Relaxed structures from a DFT study of the reaction SiH2Cl* → SiHCl* + H* (decomposition of an adsorbed fragment; the group's H moves to a surface Si atom that is three or more bonds from its site, and its Si atom bonds to a surface Si atom that is two bonds from its site) at the two atoms of one dimer (Si-SiH2Cl and Si-Cl) on otherwise clean Si(001)-2×1, strained by +3.0% in its plane

They can include metastable forms and reference structures, such as a clean host or a free molecule. Learned potentials proposed many of the starting structures, and made any amorphous part.

A slab (Cl2H34Si113), relaxed in r2SCAN+rVV10 with the first 64 atoms held:
149
Lattice="15.836 0 0 0 15.836 0 0 0 25" pbc="T T F"
H 1.98 0.826 6
H 5.939 0.826 6
H 9.898 0.826 6
H 13.857 0.826 6
H 1.98 3.134 6
H 5.939 3.134 6
H 9.898 3.134 6
H 13.857 3.134 6
H 1.98 4.785 6
H 5.939 4.785 6
H 9.898 4.785 6
H 13.857 4.785 6
H 1.98 7.093 6
H 5.939 7.093 6
H 9.898 7.093 6
H 13.857 7.093 6
H 1.98 8.743 6
H 5.939 8.743 6
H 9.898 8.743 6
H 13.857 8.743 6
H 1.98 11.052 6
H 5.939 11.052 6
H 9.898 11.052 6
H 13.857 11.052 6
H 1.98 12.703 6
H 5.939 12.703 6
H 9.898 12.703 6
H 13.857 12.703 6
H 1.98 15.011 6
H 5.939 15.011 6
H 9.898 15.011 6
H 13.857 15.011 6
Si 1.98 1.98 6.942
Si 5.939 1.98 6.942
Si 9.898 1.98 6.942
Si 13.857 1.98 6.942
Si 1.98 5.939 6.942
Si 5.939 5.939 6.942
Si 9.898 5.939 6.942
Si 13.857 5.939 6.942
Si 1.98 9.898 6.942
Si 5.939 9.898 6.942
Si 9.898 9.898 6.942
Si 13.857 9.898 6.942
Si 1.98 13.857 6.942
Si 5.939 13.857 6.942
Si 9.898 13.857 6.942
Si 13.857 13.857 6.942
Si 0 1.98 8.273
Si 3.959 1.98 8.273
Si 7.918 1.98 8.273
Si 11.877 1.98 8.273
Si 0 5.939 8.273
Si 3.959 5.939 8.273
Si 7.918 5.939 8.273
Si 11.877 5.939 8.273
Si 0 9.898 8.273
Si 3.959 9.898 8.273
Si 7.918 9.898 8.273
Si 11.877 9.898 8.273
Si 0 13.857 8.273
Si 3.959 13.857 8.273
Si 7.918 13.857 8.273
Si 11.877 13.857 8.273
Si 3.972 0.001 9.605
Si 7.858 0.001 9.599
Si 11.889 0.001 9.604
Si 15.776 0 9.596
Si 4.015 3.957 9.593
Si 7.905 3.958 9.603
Si 11.936 3.96 9.601
Si 15.823 3.958 9.602
Si 3.969 7.918 9.601
Si 7.86 7.918 9.595
Si 11.902 7.919 9.597
Si 15.779 7.918 9.595
Si 4.015 11.879 9.594
Si 7.905 11.877 9.604
Si 11.932 11.874 9.604
Si 15.822 11.878 9.602
Si 1.944 0 10.823
Si 9.863 0.004 10.827
Si 2.014 3.957 10.821
Si 9.929 3.965 10.831
Si 1.945 7.917 10.825
Si 9.874 7.917 10.807
Si 2.012 11.879 10.821
Si 9.924 11.867 10.838
Si 5.912 0.002 11.04
Si 13.831 0.001 11.035
Si 5.96 3.952 11.025
Si 13.886 3.96 11.037
Si 5.911 7.917 11.028
Si 13.839 7.916 11.033
Si 5.96 11.884 11.028
Si 13.884 11.875 11.038
Si 1.981 1.98 12.108
Si 9.899 1.983 12.119
Si 1.98 5.936 12.107
Si 9.929 5.949 12.093
Si 1.979 9.899 12.106
Si 9.919 9.881 12.105
Si 1.98 13.856 12.107
Si 9.896 13.859 12.114
Si 5.939 1.983 12.429
Si 13.861 1.98 12.423
Si 5.922 5.93 12.401
Si 13.858 5.939 12.421
Si 5.92 9.903 12.406
Si 13.859 9.893 12.422
Si 5.936 13.857 12.426
Si 13.863 13.858 12.421
Si 0.132 1.88 13.629
Si 8.048 1.89 13.639
Si 3.829 2.081 13.629
Si 11.758 2.086 13.631
Si 3.828 5.833 13.628
Si 11.745 5.885 13.611
Si 0.129 6.034 13.624
Si 8.042 5.974 13.564
Si 0.13 9.799 13.625
Si 8.032 9.854 13.587
Si 11.746 9.931 13.613
Si 3.825 10.002 13.626
Si 3.828 13.758 13.628
Si 11.756 13.772 13.622
Si 0.132 13.957 13.629
Si 8.045 13.965 13.63
Si 2.95 0.001 14.339
Si 10.875 0.013 14.34
Si 1.013 3.957 14.34
Si 2.957 7.917 14.333
Si 1.011 11.878 14.339
Si 8.947 11.897 14.329
Si 8.966 3.952 14.351
Si 11.157 7.906 14.741
Si 8.732 7.907 14.763
Si 11.165 11.854 14.912
Si 0.725 0.001 14.991
Si 8.65 0.006 14.98
Si 3.238 3.957 14.996
Si 11.192 3.986 14.968
Si 0.736 7.916 14.97
Si 3.236 11.88 14.992
Cl 11.818 7.907 16.714
Si 7.876 7.75 16.929
H 6.408 7.972 16.919
Cl 8.212 5.822 17.594
H 8.516 8.687 17.881

A slab (Cl2H34Si113), relaxed in r2SCAN+rVV10 with the first 64 atoms held:
149
Lattice="15.836 0 0 0 15.836 0 0 0 25" pbc="T T F"
H 1.98 0.826 6
H 5.939 0.826 6
H 9.898 0.826 6
H 13.857 0.826 6
H 1.98 3.134 6
H 5.939 3.134 6
H 9.898 3.134 6
H 13.857 3.134 6
H 1.98 4.785 6
H 5.939 4.785 6
H 9.898 4.785 6
H 13.857 4.785 6
H 1.98 7.093 6
H 5.939 7.093 6
H 9.898 7.093 6
H 13.857 7.093 6
H 1.98 8.743 6
H 5.939 8.743 6
H 9.898 8.743 6
H 13.857 8.743 6
H 1.98 11.052 6
H 5.939 11.052 6
H 9.898 11.052 6
H 13.857 11.052 6
H 1.98 12.703 6
H 5.939 12.703 6
H 9.898 12.703 6
H 13.857 12.703 6
H 1.98 15.011 6
H 5.939 15.011 6
H 9.898 15.011 6
H 13.857 15.011 6
Si 1.98 1.98 6.942
Si 5.939 1.98 6.942
Si 9.898 1.98 6.942
Si 13.857 1.98 6.942
Si 1.98 5.939 6.942
Si 5.939 5.939 6.942
Si 9.898 5.939 6.942
Si 13.857 5.939 6.942
Si 1.98 9.898 6.942
Si 5.939 9.898 6.942
Si 9.898 9.898 6.942
Si 13.857 9.898 6.942
Si 1.98 13.857 6.942
Si 5.939 13.857 6.942
Si 9.898 13.857 6.942
Si 13.857 13.857 6.942
Si 0 1.98 8.273
Si 3.959 1.98 8.273
Si 7.918 1.98 8.273
Si 11.877 1.98 8.273
Si 0 5.939 8.273
Si 3.959 5.939 8.273
Si 7.918 5.939 8.273
Si 11.877 5.939 8.273
Si 0 9.898 8.273
Si 3.959 9.898 8.273
Si 7.918 9.898 8.273
Si 11.877 9.898 8.273
Si 0 13.857 8.273
Si 3.959 13.857 8.273
Si 7.918 13.857 8.273
Si 11.877 13.857 8.273
Si 3.987 0.005 9.609
Si 7.9 0.007 9.61
Si 11.894 0.009 9.627
Si 15.798 0.001 9.611
Si 11.924 3.949 9.578
Si 3.974 3.957 9.592
Si 7.88 3.962 9.585
Si 15.806 3.957 9.594
Si 4 7.924 9.579
Si 7.886 7.918 9.582
Si 11.934 7.93 9.583
Si 15.822 7.921 9.601
Si 3.984 11.867 9.611
Si 7.892 11.866 9.614
Si 11.887 11.866 9.618
Si 15.792 11.876 9.605
Si 1.97 3.982 10.842
Si 9.908 3.951 10.779
Si 2.011 7.919 10.822
Si 9.912 7.933 10.776
Si 1.965 11.853 10.847
Si 1.976 0 10.852
Si 9.883 0.039 10.898
Si 9.882 11.834 10.892
Si 5.95 0.015 11.026
Si 5.92 3.963 10.993
Si 13.861 3.955 11.006
Si 5.936 7.928 10.992
Si 13.876 7.925 11.017
Si 5.942 11.846 11.037
Si 13.839 11.871 11.033
Si 13.849 0.003 11.054
Si 9.989 5.944 11.958
Si 1.943 1.99 12.119
Si 1.999 5.957 12.116
Si 1.978 9.878 12.121
Si 1.943 13.848 12.123
Si 9.901 13.854 12.147
Si 9.877 2.046 12.169
Si 9.876 9.83 12.168
Si 5.915 5.948 12.335
Si 5.959 2.013 12.407
Si 13.845 2.003 12.421
Si 13.89 5.938 12.366
Si 5.927 9.857 12.442
Si 13.845 9.888 12.416
Si 5.943 13.85 12.374
Si 13.841 13.842 12.428
Si 8.101 5.944 13.295
Si 11.783 5.932 13.506
Si 0.108 2.045 13.625
Si 3.856 2.027 13.579
Si 11.741 2.03 13.634
Si 0.127 5.868 13.604
Si 3.859 6.075 13.639
Si 3.827 9.748 13.649
Si 11.741 9.875 13.634
Si 0.108 9.962 13.618
Si 0.104 13.797 13.626
Si 3.858 13.816 13.58
Si 8.012 13.849 13.614
Si 11.743 13.833 13.648
Si 8.012 2.14 13.72
Si 8.004 9.732 13.721
Si 2.888 0.004 14.241
Si 2.891 4.051 14.277
Si 1.022 7.914 14.328
Si 2.89 11.788 14.277
Si 8.935 11.801 14.348
Si 8.913 0.061 14.355
Si 0.67 0.003 14.672
Si 11.132 0.022 14.73
Si 11.137 7.846 14.731
Si 11.133 4.041 14.766
Si 8.728 4.208 14.78
Si 8.727 7.678 14.778
Si 11.151 11.846 14.816
Si 0.686 3.973 14.934
Si 0.685 11.867 14.924
Si 3.254 7.907 15.059
H 6.477 5.954 16.098
H 11.636 4.108 16.168
Si 7.963 5.944 16.249
Cl 11.863 7.755 16.679
Cl 8.376 5.937 18.271

A slab (Cl2H34Si113), relaxed in r2SCAN+rVV10 with the first 64 atoms held:
149
Lattice="15.836 0 0 0 15.836 0 0 0 25" pbc="T T F"
H 1.98 0.826 6
H 5.939 0.826 6
H 9.898 0.826 6
H 13.857 0.826 6
H 1.98 3.134 6
H 5.939 3.134 6
H 9.898 3.134 6
H 13.857 3.134 6
H 1.98 4.785 6
H 5.939 4.785 6
H 9.898 4.785 6
H 13.857 4.785 6
H 1.98 7.093 6
H 5.939 7.093 6
H 9.898 7.093 6
H 13.857 7.093 6
H 1.98 8.743 6
H 5.939 8.743 6
H 9.898 8.743 6
H 13.857 8.743 6
H 1.98 11.052 6
H 5.939 11.052 6
H 9.898 11.052 6
H 13.857 11.052 6
H 1.98 12.703 6
H 5.939 12.703 6
H 9.898 12.703 6
H 13.857 12.703 6
H 1.98 15.011 6
H 5.939 15.011 6
H 9.898 15.011 6
H 13.857 15.011 6
Si 1.98 1.98 6.942
Si 5.939 1.98 6.942
Si 9.898 1.98 6.942
Si 13.857 1.98 6.942
Si 1.98 5.939 6.942
Si 5.939 5.939 6.942
Si 9.898 5.939 6.942
Si 13.857 5.939 6.942
Si 1.98 9.898 6.942
Si 5.939 9.898 6.942
Si 9.898 9.898 6.942
Si 13.857 9.898 6.942
Si 1.98 13.857 6.942
Si 5.939 13.857 6.942
Si 9.898 13.857 6.942
Si 13.857 13.857 6.942
Si 0 1.98 8.273
Si 3.959 1.98 8.273
Si 7.918 1.98 8.273
Si 11.877 1.98 8.273
Si 0 5.939 8.273
Si 3.959 5.939 8.273
Si 7.918 5.939 8.273
Si 11.877 5.939 8.273
Si 0 9.898 8.273
Si 3.959 9.898 8.273
Si 7.918 9.898 8.273
Si 11.877 9.898 8.273
Si 0 13.857 8.273
Si 3.959 13.857 8.273
Si 7.918 13.857 8.273
Si 11.877 13.857 8.273
Si 3.988 0.004 9.609
Si 7.895 0.004 9.61
Si 11.892 0.009 9.626
Si 15.8 0.001 9.609
Si 11.927 3.949 9.576
Si 3.975 3.957 9.591
Si 7.882 3.96 9.588
Si 15.808 3.957 9.594
Si 4.001 7.925 9.579
Si 7.891 7.92 9.585
Si 11.938 7.929 9.58
Si 15.824 7.921 9.6
Si 3.985 11.869 9.612
Si 7.888 11.868 9.615
Si 11.882 11.867 9.618
Si 15.792 11.876 9.605
Si 9.915 3.94 10.781
Si 1.971 3.983 10.844
Si 2.013 7.92 10.823
Si 9.922 7.939 10.778
Si 1.964 11.852 10.846
Si 1.977 0 10.851
Si 9.88 0.026 10.893
Si 9.875 11.847 10.893
Si 5.947 0.011 11.031
Si 13.849 0.005 11.047
Si 5.92 3.96 10.994
Si 13.861 3.957 11.005
Si 5.937 7.932 10.993
Si 13.878 7.923 11.013
Si 5.939 11.851 11.044
Si 13.836 11.871 11.03
Si 9.987 5.942 11.959
Si 1.941 1.989 12.121
Si 1.998 5.958 12.116
Si 1.976 9.878 12.121
Si 1.941 13.847 12.121
Si 9.866 2.033 12.167
Si 9.861 9.84 12.169
Si 9.88 13.854 12.16
Si 5.91 5.949 12.33
Si 5.958 2.009 12.409
Si 13.847 2.003 12.418
Si 13.888 5.938 12.368
Si 5.926 9.863 12.445
Si 13.85 9.887 12.41
Si 13.85 13.845 12.419
Si 5.945 13.851 12.394
Si 8.092 5.945 13.29
Si 11.778 5.93 13.51
Si 0.107 2.047 13.627
Si 3.855 2.024 13.579
Si 11.74 2.05 13.623
Si 0.126 5.869 13.604
Si 3.859 6.076 13.64
Si 3.826 9.752 13.649
Si 11.745 9.844 13.62
Si 0.108 9.965 13.621
Si 0.108 13.796 13.629
Si 3.851 13.816 13.584
Si 8.014 13.854 13.644
Si 11.755 13.851 13.634
Si 8.019 2.101 13.709
Si 8.009 9.775 13.71
Si 2.879 0.003 14.242
Si 2.889 4.05 14.27
Si 1.02 7.916 14.324
Si 2.877 11.789 14.276
Si 8.727 0.042 14.645
Si 11.022 0.034 14.617
Si 8.725 11.831 14.647
Si 11.022 11.844 14.64
Si 0.662 0.004 14.678
Si 11.107 7.837 14.736
Si 11.106 4.043 14.768
Si 8.701 4.191 14.767
Si 8.695 7.695 14.77
Si 0.685 3.975 14.938
Si 0.673 11.868 14.942
Si 3.252 7.909 15.059
H 6.462 5.949 16.091
H 11.614 4.097 16.168
Si 7.949 5.939 16.235
Cl 11.837 7.762 16.683
Cl 8.374 5.931 18.255

A slab (Cl2H34Si113), relaxed in r2SCAN+rVV10 with the first 64 atoms held:
149
Lattice="15.836 0 0 0 15.836 0 0 0 25" pbc="T T F"
H 1.98 0.826 6
H 5.939 0.826 6
H 9.898 0.826 6
H 13.857 0.826 6
H 1.98 3.134 6
H 5.939 3.134 6
H 9.898 3.134 6
H 13.857 3.134 6
H 1.98 4.785 6
H 5.939 4.785 6
H 9.898 4.785 6
H 13.857 4.785 6
H 1.98 7.093 6
H 5.939 7.093 6
H 9.898 7.093 6
H 13.857 7.093 6
H 1.98 8.743 6
H 5.939 8.743 6
H 9.898 8.743 6
H 13.857 8.743 6
H 1.98 11.052 6
H 5.939 11.052 6
H 9.898 11.052 6
H 13.857 11.052 6
H 1.98 12.703 6
H 5.939 12.703 6
H 9.898 12.703 6
H 13.857 12.703 6
H 1.98 15.011 6
H 5.939 15.011 6
H 9.898 15.011 6
H 13.857 15.011 6
Si 1.98 1.98 6.942
Si 5.939 1.98 6.942
Si 9.898 1.98 6.942
Si 13.857 1.98 6.942
Si 1.98 5.939 6.942
Si 5.939 5.939 6.942
Si 9.898 5.939 6.942
Si 13.857 5.939 6.942
Si 1.98 9.898 6.942
Si 5.939 9.898 6.942
Si 9.898 9.898 6.942
Si 13.857 9.898 6.942
Si 1.98 13.857 6.942
Si 5.939 13.857 6.942
Si 9.898 13.857 6.942
Si 13.857 13.857 6.942
Si 0 1.98 8.273
Si 3.959 1.98 8.273
Si 7.918 1.98 8.273
Si 11.877 1.98 8.273
Si 0 5.939 8.273
Si 3.959 5.939 8.273
Si 7.918 5.939 8.273
Si 11.877 5.939 8.273
Si 0 9.898 8.273
Si 3.959 9.898 8.273
Si 7.918 9.898 8.273
Si 11.877 9.898 8.273
Si 0 13.857 8.273
Si 3.959 13.857 8.273
Si 7.918 13.857 8.273
Si 11.877 13.857 8.273
Si 3.997 0.002 9.609
Si 7.889 0.011 9.622
Si 11.901 0.011 9.616
Si 15.816 0.001 9.598
Si 11.931 3.948 9.587
Si 3.975 3.953 9.586
Si 7.871 3.956 9.584
Si 15.822 3.958 9.6
Si 3.97 7.925 9.596
Si 7.873 7.921 9.59
Si 11.931 7.928 9.576
Si 15.809 7.92 9.582
Si 3.988 11.872 9.608
Si 7.874 11.871 9.61
Si 11.887 11.867 9.626
Si 15.806 11.873 9.61
Si 9.903 3.947 10.776
Si 1.956 7.92 10.834
Si 9.916 7.95 10.773
Si 1.984 15.832 10.846
Si 9.899 0.039 10.89
Si 1.987 3.985 10.852
Si 1.98 11.85 10.852
Si 9.864 11.845 10.881
Si 5.916 3.949 10.995
Si 13.876 3.957 11.016
Si 5.917 7.941 11.007
Si 13.872 7.925 10.995
Si 5.937 11.86 11.045
Si 13.849 11.863 11.038
Si 13.864 15.832 11.015
Si 5.947 0.001 11.055
Si 9.963 5.947 11.949
Si 2.011 1.989 12.109
Si 2.004 5.954 12.131
Si 1.991 9.879 12.129
Si 2.014 13.842 12.116
Si 9.883 13.857 12.14
Si 9.862 2.062 12.192
Si 9.854 9.846 12.177
Si 5.881 5.942 12.317
Si 5.906 2.002 12.427
Si 13.864 1.976 12.395
Si 13.934 5.95 12.363
Si 13.887 9.871 12.415
Si 5.912 13.842 12.426
Si 13.847 13.858 12.4
Si 5.914 9.881 12.45
Si 8.057 5.954 13.276
Si 11.813 5.963 13.466
Si 0.116 2 13.598
Si 3.82 1.983 13.637
Si 3.844 5.959 13.616
Si 0.143 6.088 13.646
Si 0.137 9.747 13.646
Si 11.775 9.806 13.608
Si 3.809 9.9 13.63
Si 0.108 13.828 13.599
Si 3.819 13.827 13.643
Si 8.012 13.779 13.627
Si 11.751 13.935 13.624
Si 11.786 1.905 13.659
Si 7.971 2.102 13.709
Si 8.006 9.837 13.713
Si 1.038 4.04 14.307
Si 1.061 11.794 14.3
Si 10.882 11.856 14.332
Si 1.114 15.829 14.289
Si 8.894 0.022 14.358
Si 11.008 3.981 14.38
Si 8.671 4.181 14.746
Si 8.664 7.713 14.743
Si 11.068 7.824 14.735
Si 3.269 3.982 14.798
Si 3.181 7.921 14.802
Si 8.668 11.836 14.834
Si 3.318 15.828 14.848
Si 11.126 0.002 14.925
Si 3.274 11.858 14.874
Si 0.749 7.917 15.036
H 6.512 5.892 16.134
Si 8 5.948 16.233
H 3.786 7.912 16.168
Cl 11.796 7.737 16.678
Cl 8.502 5.928 18.232

A slab (Cl2H34Si113), relaxed in r2SCAN+rVV10 with the first 64 atoms held:
149
Lattice="15.836 0 0 0 15.836 0 0 0 25" pbc="T T F"
H 1.98 0.826 6
H 5.939 0.826 6
H 9.898 0.826 6
H 13.857 0.826 6
H 1.98 3.134 6
H 5.939 3.134 6
H 9.898 3.134 6
H 13.857 3.134 6
H 1.98 4.785 6
H 5.939 4.785 6
H 9.898 4.785 6
H 13.857 4.785 6
H 1.98 7.093 6
H 5.939 7.093 6
H 9.898 7.093 6
H 13.857 7.093 6
H 1.98 8.743 6
H 5.939 8.743 6
H 9.898 8.743 6
H 13.857 8.743 6
H 1.98 11.052 6
H 5.939 11.052 6
H 9.898 11.052 6
H 13.857 11.052 6
H 1.98 12.703 6
H 5.939 12.703 6
H 9.898 12.703 6
H 13.857 12.703 6
H 1.98 15.011 6
H 5.939 15.011 6
H 9.898 15.011 6
H 13.857 15.011 6
Si 1.98 1.98 6.942
Si 5.939 1.98 6.942
Si 9.898 1.98 6.942
Si 13.857 1.98 6.942
Si 1.98 5.939 6.942
Si 5.939 5.939 6.942
Si 9.898 5.939 6.942
Si 13.857 5.939 6.942
Si 1.98 9.898 6.942
Si 5.939 9.898 6.942
Si 9.898 9.898 6.942
Si 13.857 9.898 6.942
Si 1.98 13.857 6.942
Si 5.939 13.857 6.942
Si 9.898 13.857 6.942
Si 13.857 13.857 6.942
Si 0 1.98 8.273
Si 3.959 1.98 8.273
Si 7.918 1.98 8.273
Si 11.877 1.98 8.273
Si 0 5.939 8.273
Si 3.959 5.939 8.273
Si 7.918 5.939 8.273
Si 11.877 5.939 8.273
Si 0 9.898 8.273
Si 3.959 9.898 8.273
Si 7.918 9.898 8.273
Si 11.877 9.898 8.273
Si 0 13.857 8.273
Si 3.959 13.857 8.273
Si 7.918 13.857 8.273
Si 11.877 13.857 8.273
Si 4.002 0.002 9.611
Si 7.89 0.005 9.615
Si 11.885 0.011 9.619
Si 15.807 0.003 9.604
Si 11.927 3.948 9.584
Si 3.976 3.954 9.593
Si 7.885 3.955 9.592
Si 15.815 3.96 9.599
Si 3.984 7.926 9.587
Si 7.882 7.922 9.586
Si 11.929 7.927 9.575
Si 15.808 7.918 9.586
Si 3.996 11.872 9.61
Si 7.88 11.872 9.611
Si 11.879 11.867 9.62
Si 15.805 11.872 9.606
Si 1.985 0.006 10.84
Si 9.917 3.936 10.794
Si 1.973 7.912 10.819
Si 9.919 7.937 10.775
Si 1.981 11.859 10.848
Si 9.88 0.036 10.892
Si 1.976 3.979 10.852
Si 9.866 11.844 10.888
Si 13.85 0.008 11.023
Si 5.923 3.942 10.997
Si 13.87 3.958 11.011
Si 5.927 7.944 10.998
Si 13.868 7.917 11
Si 13.845 11.868 11.021
Si 5.953 0.001 11.056
Si 5.943 11.868 11.05
Si 9.983 5.942 11.959
Si 2.001 1.99 12.12
Si 2.002 5.959 12.125
Si 2.004 9.872 12.111
Si 2.019 13.854 12.117
Si 9.862 13.859 12.144
Si 9.863 2.035 12.192
Si 9.847 9.837 12.166
Si 5.922 5.943 12.303
Si 5.939 1.999 12.436
Si 13.848 1.99 12.41
Si 13.888 5.943 12.374
Si 5.939 9.883 12.444
Si 13.848 9.881 12.396
Si 5.926 13.848 12.439
Si 13.842 13.855 12.389
Si 8.086 5.95 13.285
Si 11.78 5.935 13.511
Si 3.838 1.919 13.621
Si 0.112 2.026 13.606
Si 11.758 2.026 13.646
Si 0.129 5.967 13.607
Si 3.877 5.98 13.589
Si 0.11 9.831 13.6
Si 11.752 9.813 13.617
Si 3.828 9.922 13.615
Si 0.104 13.847 13.59
Si 3.824 13.845 13.646
Si 8.022 13.793 13.648
Si 11.751 13.886 13.613
Si 8.004 2.105 13.719
Si 8.02 9.834 13.721
Si 1.092 0.015 14.309
Si 1.094 11.839 14.297
Si 10.832 11.844 14.351
Si 8.736 0.022 14.572
Si 0.863 3.992 14.647
Si 3.167 3.966 14.581
Si 11.026 0.032 14.667
Si 11.09 4.033 14.702
Si 11.073 7.827 14.741
Si 0.832 7.906 14.744
Si 8.699 4.194 14.765
Si 8.665 7.716 14.757
Si 3.241 7.935 14.784
Si 8.62 11.837 14.88
Si 3.297 11.868 14.886
Si 3.299 15.817 14.89
H 6.464 5.936 16.078
Si 7.951 5.95 16.225
H 3.723 7.915 16.195
Cl 11.805 7.776 16.688
Cl 8.367 5.953 18.247

A slab (Cl2H34Si113), relaxed in r2SCAN+rVV10 with the first 64 atoms held:
149
Lattice="15.836 0 0 0 15.836 0 0 0 25" pbc="T T F"
H 1.98 0.826 6
H 5.939 0.826 6
H 9.898 0.826 6
H 13.857 0.826 6
H 1.98 3.134 6
H 5.939 3.134 6
H 9.898 3.134 6
H 13.857 3.134 6
H 1.98 4.785 6
H 5.939 4.785 6
H 9.898 4.785 6
H 13.857 4.785 6
H 1.98 7.093 6
H 5.939 7.093 6
H 9.898 7.093 6
H 13.857 7.093 6
H 1.98 8.743 6
H 5.939 8.743 6
H 9.898 8.743 6
H 13.857 8.743 6
H 1.98 11.052 6
H 5.939 11.052 6
H 9.898 11.052 6
H 13.857 11.052 6
H 1.98 12.703 6
H 5.939 12.703 6
H 9.898 12.703 6
H 13.857 12.703 6
H 1.98 15.011 6
H 5.939 15.011 6
H 9.898 15.011 6
H 13.857 15.011 6
Si 1.98 1.98 6.942
Si 5.939 1.98 6.942
Si 9.898 1.98 6.942
Si 13.857 1.98 6.942
Si 1.98 5.939 6.942
Si 5.939 5.939 6.942
Si 9.898 5.939 6.942
Si 13.857 5.939 6.942
Si 1.98 9.898 6.942
Si 5.939 9.898 6.942
Si 9.898 9.898 6.942
Si 13.857 9.898 6.942
Si 1.98 13.857 6.942
Si 5.939 13.857 6.942
Si 9.898 13.857 6.942
Si 13.857 13.857 6.942
Si 0 1.98 8.273
Si 3.959 1.98 8.273
Si 7.918 1.98 8.273
Si 11.877 1.98 8.273
Si 0 5.939 8.273
Si 3.959 5.939 8.273
Si 7.918 5.939 8.273
Si 11.877 5.939 8.273
Si 0 9.898 8.273
Si 3.959 9.898 8.273
Si 7.918 9.898 8.273
Si 11.877 9.898 8.273
Si 0 13.857 8.273
Si 3.959 13.857 8.273
Si 7.918 13.857 8.273
Si 11.877 13.857 8.273
Si 3.989 0.001 9.608
Si 7.905 0.004 9.626
Si 11.871 0.01 9.642
Si 15.792 0.003 9.598
Si 11.927 3.946 9.585
Si 3.977 3.955 9.588
Si 7.891 3.96 9.588
Si 15.805 3.953 9.591
Si 3.99 7.927 9.581
Si 7.88 7.923 9.582
Si 11.926 7.929 9.581
Si 15.826 7.918 9.589
Si 4.002 11.869 9.602
Si 7.892 11.868 9.611
Si 11.89 11.868 9.619
Si 15.808 11.879 9.604
Si 1.971 3.958 10.834
Si 9.918 3.956 10.798
Si 1.998 7.918 10.832
Si 9.908 7.951 10.786
Si 1.992 11.877 10.833
Si 1.965 15.834 10.832
Si 9.883 11.828 10.887
Si 5.947 0 11.031
Si 9.874 0.025 10.966
Si 13.848 0.008 11.032
Si 13.866 3.938 11.013
Si 5.924 3.953 10.986
Si 5.925 7.944 10.991
Si 13.883 7.915 10.99
Si 5.948 11.854 11.04
Si 13.854 11.884 11.022
Si 9.982 5.956 11.958
Si 1.94 1.977 12.109
Si 2 5.938 12.118
Si 2.02 9.897 12.11
Si 1.977 13.856 12.122
Si 9.87 2.078 12.217
Si 9.856 9.844 12.168
Si 9.887 13.805 12.174
Si 13.914 5.934 12.347
Si 5.915 5.95 12.305
Si 5.955 1.998 12.397
Si 13.88 1.983 12.429
Si 5.932 9.871 12.449
Si 13.853 9.885 12.365
Si 5.936 13.847 12.398
Si 13.855 13.86 12.406
Si 8.081 5.972 13.282
Si 11.816 5.963 13.481
Si 0.145 1.981 13.645
Si 3.855 1.982 13.574
Si 0.131 5.837 13.614
Si 3.876 6.043 13.615
Si 11.77 9.848 13.581
Si 0.103 9.892 13.576
Si 3.82 9.888 13.638
Si 3.85 13.753 13.62
Si 8.007 13.798 13.626
Si 11.77 13.887 13.628
Si 0.108 13.959 13.625
Si 11.786 1.937 13.65
Si 7.989 2.104 13.723
Si 8.017 9.793 13.708
Si 8.91 0.02 14.267
Si 2.913 4.008 14.289
Si 1.074 7.876 14.293
Si 1.055 11.917 14.297
Si 2.905 15.795 14.298
Si 11.018 3.994 14.389
Si 11.037 11.858 14.485
Si 8.685 4.201 14.743
Si 11.115 7.851 14.722
Si 8.705 7.711 14.75
Si 8.688 11.816 14.788
Si 0.693 0.029 14.913
Si 0.7 3.937 14.909
Si 3.285 7.94 14.917
Si 3.268 11.844 14.902
Si 11.123 15.833 14.873
H 6.514 5.934 16.096
Si 8.002 5.959 16.229
H 8.301 11.868 16.226
Cl 11.827 7.792 16.675
Cl 8.446 5.941 18.245
